Relaxed structures from a DFT study of Mo(PF)F adsorbed on Mo(110)

They can include metastable forms and reference structures, such as a clean host or a free molecule. Learned potentials proposed many of the starting structures, and made any amorphous part.

A slab (F2Mo65P), relaxed in rev-vdW-DF2 with the first 32 atoms held:
68
Lattice="10.9074 0 0 -3.6358 10.2836 0 0 0 22.5" pbc="T T F"
Mo 0 0 6
Mo 2.727 0 6
Mo 5.454 0 6
Mo 8.181 0 6
Mo -0.909 2.571 6
Mo 1.818 2.571 6
Mo 4.545 2.571 6
Mo 7.272 2.571 6
Mo -1.818 5.142 6
Mo 0.909 5.142 6
Mo 3.636 5.142 6
Mo 6.363 5.142 6
Mo -2.727 7.713 6
Mo 0 7.713 6
Mo 2.727 7.713 6
Mo 5.454 7.713 6
Mo 0.909 1.285 8.226
Mo 3.636 1.285 8.226
Mo 6.363 1.285 8.226
Mo 9.089 1.285 8.226
Mo 0 3.856 8.226
Mo 2.727 3.856 8.226
Mo 5.454 3.856 8.226
Mo 8.181 3.856 8.226
Mo -0.909 6.427 8.226
Mo 1.818 6.427 8.226
Mo 4.545 6.427 8.226
Mo 7.272 6.427 8.226
Mo -1.818 8.998 8.226
Mo 0.909 8.998 8.226
Mo 3.636 8.998 8.226
Mo 6.363 8.998 8.226
Mo 7.259 2.538 10.449
Mo 0.93 5.177 10.436
Mo 0.012 7.738 10.446
Mo 4.53 10.247 10.423
Mo 2.707 0.011 10.475
Mo 5.444 0.003 10.471
Mo 10.9 0.001 10.476
Mo 1.81 2.571 10.465
Mo 4.535 2.572 10.456
Mo 9.984 2.572 10.458
Mo -1.81 5.134 10.47
Mo 3.646 5.142 10.457
Mo 6.369 5.128 10.476
Mo -2.716 7.713 10.468
Mo 2.737 7.71 10.466
Mo 5.467 7.705 10.462
Mo 3.611 1.298 12.606
Mo 6.353 1.279 12.578
Mo 9.08 1.277 12.631
Mo 2.762 3.848 12.611
Mo 0.094 3.901 12.622
Mo 5.404 3.863 12.622
Mo 1.841 6.433 12.604
Mo 4.568 6.428 12.606
Mo -1.846 9.022 12.617
Mo 0.897 8.978 12.579
Mo 3.652 9.002 12.582
Mo 6.389 8.977 12.613
Mo 0.908 1.312 12.675
Mo 8.107 3.839 12.696
Mo -0.898 6.416 12.661
Mo 7.267 6.419 12.659
P 9.796 2.756 14.383
Mo -1.767 5.135 14.589
F 10.076 2.273 15.92
F 8.568 6.108 16.105

A slab (F2Mo65P), relaxed in rev-vdW-DF2 with the first 32 atoms held:
68
Lattice="10.9074 0 0 -3.6358 10.2836 0 0 0 22.5" pbc="T T F"
Mo 0 0 6
Mo 2.727 0 6
Mo 5.454 0 6
Mo 8.181 0 6
Mo -0.909 2.571 6
Mo 1.818 2.571 6
Mo 4.545 2.571 6
Mo 7.272 2.571 6
Mo -1.818 5.142 6
Mo 0.909 5.142 6
Mo 3.636 5.142 6
Mo 6.363 5.142 6
Mo -2.727 7.713 6
Mo 0 7.713 6
Mo 2.727 7.713 6
Mo 5.454 7.713 6
Mo 0.909 1.285 8.226
Mo 3.636 1.285 8.226
Mo 6.363 1.285 8.226
Mo 9.089 1.285 8.226
Mo 0 3.856 8.226
Mo 2.727 3.856 8.226
Mo 5.454 3.856 8.226
Mo 8.181 3.856 8.226
Mo -0.909 6.427 8.226
Mo 1.818 6.427 8.226
Mo 4.545 6.427 8.226
Mo 7.272 6.427 8.226
Mo -1.818 8.998 8.226
Mo 0.909 8.998 8.226
Mo 3.636 8.998 8.226
Mo 6.363 8.998 8.226
Mo -0.881 2.594 10.42
Mo 7.309 2.599 10.433
Mo -0.02 7.69 10.44
Mo 2.704 7.688 10.437
Mo 8.171 0.012 10.461
Mo 10.899 0.01 10.48
Mo 1.834 2.56 10.467
Mo 4.56 2.564 10.482
Mo 0.914 5.134 10.463
Mo 3.637 5.136 10.457
Mo 6.358 5.146 10.461
Mo -1.821 5.15 10.47
Mo 5.452 7.72 10.466
Mo 8.169 7.728 10.476
Mo -0.902 10.281 10.485
Mo 1.815 10.278 10.465
Mo 0.893 1.263 12.616
Mo 6.366 1.351 12.645
Mo -0.002 3.84 12.584
Mo 2.734 3.839 12.605
Mo 5.438 3.902 12.611
Mo 8.189 3.858 12.574
Mo -0.896 6.444 12.582
Mo 1.821 6.412 12.6
Mo 4.554 6.411 12.616
Mo 7.25 6.446 12.606
Mo 3.641 8.897 12.628
Mo -1.833 8.997 12.611
Mo 9.096 1.29 12.655
Mo 0.936 8.981 12.651
Mo 6.341 8.979 12.672
Mo 3.545 1.329 12.751
P 7.922 0.121 14.424
Mo 5.443 0.139 14.498
F 3.714 1.081 14.972
F 4.912 10.219 15.933

A slab (F2Mo65P), relaxed in rev-vdW-DF2 with the first 32 atoms held:
68
Lattice="10.9074 0 0 -3.6358 10.2836 0 0 0 22.5" pbc="T T F"
Mo 0 0 6
Mo 2.727 0 6
Mo 5.454 0 6
Mo 8.181 0 6
Mo -0.909 2.571 6
Mo 1.818 2.571 6
Mo 4.545 2.571 6
Mo 7.272 2.571 6
Mo -1.818 5.142 6
Mo 0.909 5.142 6
Mo 3.636 5.142 6
Mo 6.363 5.142 6
Mo -2.727 7.713 6
Mo 0 7.713 6
Mo 2.727 7.713 6
Mo 5.454 7.713 6
Mo 0.909 1.285 8.226
Mo 3.636 1.285 8.226
Mo 6.363 1.285 8.226
Mo 9.089 1.285 8.226
Mo 0 3.856 8.226
Mo 2.727 3.856 8.226
Mo 5.454 3.856 8.226
Mo 8.181 3.856 8.226
Mo -0.909 6.427 8.226
Mo 1.818 6.427 8.226
Mo 4.545 6.427 8.226
Mo 7.272 6.427 8.226
Mo -1.818 8.998 8.226
Mo 0.909 8.998 8.226
Mo 3.636 8.998 8.226
Mo 6.363 8.998 8.226
Mo 4.512 2.55 10.445
Mo -2.702 7.741 10.42
Mo 5.488 7.742 10.431
Mo 0 0.014 10.47
Mo 8.176 0.006 10.459
Mo 1.795 2.564 10.454
Mo 7.265 2.578 10.466
Mo 9.983 2.583 10.471
Mo 0.913 5.141 10.482
Mo 3.636 5.121 10.485
Mo 6.354 5.152 10.452
Mo 9.079 5.155 10.465
Mo 0.017 7.705 10.458
Mo 2.747 7.704 10.482
Mo -0.902 10.281 10.468
Mo 1.822 10.275 10.462
Mo 6.375 1.241 12.614
Mo 0.907 1.286 12.589
Mo 3.623 1.299 12.599
Mo 9.068 1.291 12.601
Mo -0.072 3.847 12.577
Mo -0.912 6.422 12.615
Mo 4.587 6.466 12.645
Mo 7.326 6.48 12.644
Mo 0.933 8.943 12.614
Mo -1.813 8.997 12.581
Mo 3.625 9.023 12.626
Mo 6.355 9.002 12.578
Mo 2.754 3.809 12.696
Mo 5.469 3.761 12.664
Mo 8.139 3.852 12.663
Mo 1.73 6.45 12.694
F 1.937 5.032 14.518
Mo 4.069 5.047 14.504
P 6.485 5.146 14.482
F 7.307 4.696 15.838

A slab (F2Mo65P), relaxed in rev-vdW-DF2 with the first 32 atoms held:
68
Lattice="10.9074 0 0 -3.6358 10.2836 0 0 0 22.5" pbc="T T F"
Mo 0 0 6
Mo 2.727 0 6
Mo 5.454 0 6
Mo 8.181 0 6
Mo -0.909 2.571 6
Mo 1.818 2.571 6
Mo 4.545 2.571 6
Mo 7.272 2.571 6
Mo -1.818 5.142 6
Mo 0.909 5.142 6
Mo 3.636 5.142 6
Mo 6.363 5.142 6
Mo -2.727 7.713 6
Mo 0 7.713 6
Mo 2.727 7.713 6
Mo 5.454 7.713 6
Mo 0.909 1.285 8.226
Mo 3.636 1.285 8.226
Mo 6.363 1.285 8.226
Mo 9.089 1.285 8.226
Mo 0 3.856 8.226
Mo 2.727 3.856 8.226
Mo 5.454 3.856 8.226
Mo 8.181 3.856 8.226
Mo -0.909 6.427 8.226
Mo 1.818 6.427 8.226
Mo 4.545 6.427 8.226
Mo 7.272 6.427 8.226
Mo -1.818 8.998 8.226
Mo 0.909 8.998 8.226
Mo 3.636 8.998 8.226
Mo 6.363 8.998 8.226
Mo 1.812 2.544 10.448
Mo -1.812 5.145 10.446
Mo 6.38 5.174 10.435
Mo 5.443 0.006 10.472
Mo 4.503 2.564 10.463
Mo 7.279 2.562 10.457
Mo 9.991 2.569 10.458
Mo 0.903 5.137 10.453
Mo 3.65 5.154 10.476
Mo -2.717 7.723 10.466
Mo 0.006 7.715 10.459
Mo 2.747 7.716 10.477
Mo 5.467 7.725 10.453
Mo -0.902 10.273 10.467
Mo 4.542 10.281 10.46
Mo 7.268 10.281 10.47
Mo 0.908 1.289 12.571
Mo 6.417 1.273 12.595
Mo 9.095 1.274 12.613
Mo 5.548 3.843 12.588
Mo 8.23 3.841 12.624
Mo -0.072 3.871 12.604
Mo -0.912 6.438 12.61
Mo 7.28 6.407 12.583
Mo -1.811 9.002 12.595
Mo 0.905 9 12.609
Mo 3.632 8.995 12.606
Mo 6.349 8.983 12.594
Mo 3.664 1.298 12.745
Mo 2.627 3.862 12.684
Mo 4.564 6.391 12.717
Mo 1.741 6.462 12.661
Mo 4.169 3.494 14.547
P 3.069 5.624 14.531
F 3.96 1.508 14.931
F 2.659 6.234 15.995

A slab (F2Mo65P), relaxed in rev-vdW-DF2 with the first 32 atoms held:
68
Lattice="10.9074 0 0 -3.6358 10.2836 0 0 0 22.5" pbc="T T F"
Mo 0 0 6
Mo 2.727 0 6
Mo 5.454 0 6
Mo 8.181 0 6
Mo -0.909 2.571 6
Mo 1.818 2.571 6
Mo 4.545 2.571 6
Mo 7.272 2.571 6
Mo -1.818 5.142 6
Mo 0.909 5.142 6
Mo 3.636 5.142 6
Mo 6.363 5.142 6
Mo -2.727 7.713 6
Mo 0 7.713 6
Mo 2.727 7.713 6
Mo 5.454 7.713 6
Mo 0.909 1.285 8.226
Mo 3.636 1.285 8.226
Mo 6.363 1.285 8.226
Mo 9.089 1.285 8.226
Mo 0 3.856 8.226
Mo 2.727 3.856 8.226
Mo 5.454 3.856 8.226
Mo 8.181 3.856 8.226
Mo -0.909 6.427 8.226
Mo 1.818 6.427 8.226
Mo 4.545 6.427 8.226
Mo 7.272 6.427 8.226
Mo -1.818 8.998 8.226
Mo 0.909 8.998 8.226
Mo 3.636 8.998 8.226
Mo 6.363 8.998 8.226
Mo 0.025 0.029 10.42
Mo 8.215 0.029 10.431
Mo 3.603 5.121 10.445
Mo -0.909 2.585 10.469
Mo 1.824 2.568 10.468
Mo 4.549 2.562 10.462
Mo 7.268 2.577 10.459
Mo 0.886 5.135 10.454
Mo 6.356 5.149 10.466
Mo 9.074 5.154 10.471
Mo 0.004 7.712 10.483
Mo 2.727 7.692 10.484
Mo 5.445 7.723 10.452
Mo 8.17 7.726 10.465
Mo -0.892 10.276 10.457
Mo 1.838 10.275 10.482
Mo 3.66 1.23 12.614
Mo 0.914 1.285 12.581
Mo 6.352 1.311 12.626
Mo 9.082 1.29 12.578
Mo 5.466 3.812 12.614
Mo -0.002 3.857 12.59
Mo 2.714 3.87 12.599
Mo 8.159 3.862 12.601
Mo -0.981 6.418 12.577
Mo -1.82 8.993 12.615
Mo 3.678 9.037 12.645
Mo 6.418 9.053 12.644
Mo 4.561 6.332 12.664
Mo 1.846 6.381 12.697
Mo 7.23 6.423 12.662
Mo 0.82 9.023 12.694
F 1.033 7.604 14.518
Mo 3.164 7.617 14.504
P 5.581 7.714 14.481
F 6.405 7.261 15.836
